Relaxed structures: NaNbO3/LaGa0.25Sc0.75O3 on SrTiO3(001)

Each layer is strained to the substrate's lattice, and an alloy is one ordered cell. In a superlattice, the layers' middles were held while the interfaces relaxed.

A superlattice of the two layers (Ga3La11Na13Nb13O72Sc8), relaxed in r2SCAN:
120
Lattice="5.524 0 0 0 5.524 0 0.089 0.0127 47.8682" pbc="T T T"
Ga 0.001 5.509 0.003
O 4.037 1.281 0.428
O 4.265 4.022 0.422
O 0.42 0.074 2.012
La 5.491 2.605 2.027
O 2.367 2.838 2.017
La 2.795 5.387 2.015
O 3.841 1.078 3.736
O 4.464 3.837 3.747
Sc 5.525 0.009 4.115
Sc 2.781 2.771 4.116
O 1.08 1.703 4.477
O 1.702 4.463 4.48
La 2.726 0.179 6.204
O 3.227 2.666 6.18
La 0.066 2.958 6.217
O 5.086 5.428 6.212
O 1.169 1.555 7.877
O 1.567 4.383 7.87
Ga 0.032 0.005 8.235
Sc 2.794 2.767 8.235
O 4.021 1.151 8.6
O 4.42 3.979 8.592
O 0.509 0.109 10.254
La 5.517 2.574 10.251
O 2.348 2.87 10.282
La 2.862 5.352 10.261
O 3.897 1.091 11.95
O 4.486 3.854 11.951
Sc 0.049 0.007 12.352
Sc 2.811 2.769 12.352
O 1.135 1.684 12.753
O 1.724 4.447 12.754
La 2.759 0.186 14.443
O 3.273 2.668 14.422
O 5.112 5.429 14.45
La 0.104 2.964 14.453
O 1.2 1.559 16.117
O 1.595 4.384 16.08
Ga 0.062 0.007 16.461
Sc 2.826 2.775 16.466
O 4.053 1.158 16.825
O 4.446 3.987 16.813
O 0.538 0.073 18.464
La 5.544 2.583 18.484
O 2.391 2.901 18.506
La 2.895 5.367 18.489
O 3.98 1.151 20.072
O 4.509 3.862 20.259
Sc 0.102 0.021 20.53
Sc 2.826 2.762 20.562
O 1.114 1.728 20.824
O 1.683 4.387 21.005
La 0.159 3.01 22.449
Na 2.796 0.203 22.482
O 3.249 2.584 22.713
O 5.169 5.509 22.712
O 1.661 4.318 24.235
O 1.206 1.621 24.333
Nb 5.528 0.129 24.598
Nb 2.868 2.871 24.592
O 4.498 3.868 24.83
O 3.98 1.142 24.978
O 0.494 0.064 26.538
O 2.464 2.916 26.539
Na 0.081 2.617 26.6
Na 2.844 5.37 26.631
O 4.024 1.216 28.18
O 4.442 3.974 28.199
Nb 2.833 2.652 28.472
Nb 0.121 5.409 28.47
O 1.252 1.632 28.725
O 1.69 4.392 28.77
O 3.238 2.716 30.405
Na 0.091 2.839 30.443
O 5.226 5.496 30.406
Na 2.857 0.084 30.457
O 1.285 1.577 32.067
O 1.655 4.339 32.067
Nb 0.089 0.013 32.346
Nb 2.851 2.775 32.346
O 4.047 1.211 32.626
O 4.417 3.973 32.626
O 0.478 0.084 34.287
Na 0.064 2.647 34.287
O 2.462 2.846 34.287
Na 2.876 5.409 34.287
O 4.047 1.211 35.948
O 4.417 3.973 35.948
Nb 0.089 0.013 36.227
Nb 2.851 2.775 36.227
O 1.285 1.577 36.506
O 1.655 4.339 36.506
Na 2.826 0.141 38.167
O 3.24 2.703 38.167
Na 0.114 2.903 38.167
O 5.224 5.465 38.167
O 1.262 1.626 39.835
O 1.682 4.383 39.838
Nb 2.828 2.672 40.078
Nb 0.107 5.427 40.165
O 4.02 1.226 40.391
O 4.424 3.976 40.401
Na 5.579 2.609 42.036
Na 2.854 5.42 42.029
O 0.459 0.097 42.056
O 2.446 2.855 42.056
O 4.011 1.164 43.724
O 4.438 3.921 43.726
Nb 2.854 2.879 43.93
Nb 5.563 0.118 44.108
O 1.273 1.565 44.303
O 1.674 4.319 44.298
Na 2.787 0.166 45.933
O 3.282 2.671 45.941
Na 0.129 2.971 45.942
O 5.227 5.453 45.964
O 1.353 1.536 47.7
O 1.644 4.302 47.684
Nb 2.819 2.77 47.767
